Relaxed surfaces of Te3Lu (P21)

Miller indices refer to the conventional cell with roughly a = 7.6 Å, b = 4.3 Å, c = 24.8 Å, beta = 92.3°. A slab's termination, or an adsorbate's site, needn't be the most stable one. Unless it was free, the lattice is the bulk crystal's, which may come from another functional.

A (001) slab (6 Lu and 18 Te atoms), relaxed in r2SCAN+rVV10:
24
Lattice="4.2519 0 0 0 7.4311 0 0 0 37.3687" pbc="T T F"
Te 0.915 0.755 7.592
Te 3.049 4.451 7.632
Lu 3.039 1.965 9.185
Lu 0.924 5.74 9.23
Te 0.903 3.223 11.114
Te 3.058 6.988 11.102
Lu 3.04 4.591 12.764
Te 0.893 5.929 14.394
Te 2.294 2.141 14.486
Te 1.486 4.123 16.521
Te 3.364 0.637 16.663
Te 4.091 5.55 18.648
Te 1.965 1.881 18.721
Te 1.238 6.794 20.705
Te 3.612 3.308 20.847
Te 0.168 5.29 22.882
Te 3.019 1.502 22.974
Lu 0.914 2.84 24.605
Te 0.932 0.443 26.267
Te 3.029 4.208 26.254
Lu 3.05 1.691 28.138
Lu 0.913 5.466 28.183
Te 0.924 2.98 29.736
Te 3.041 6.676 29.777
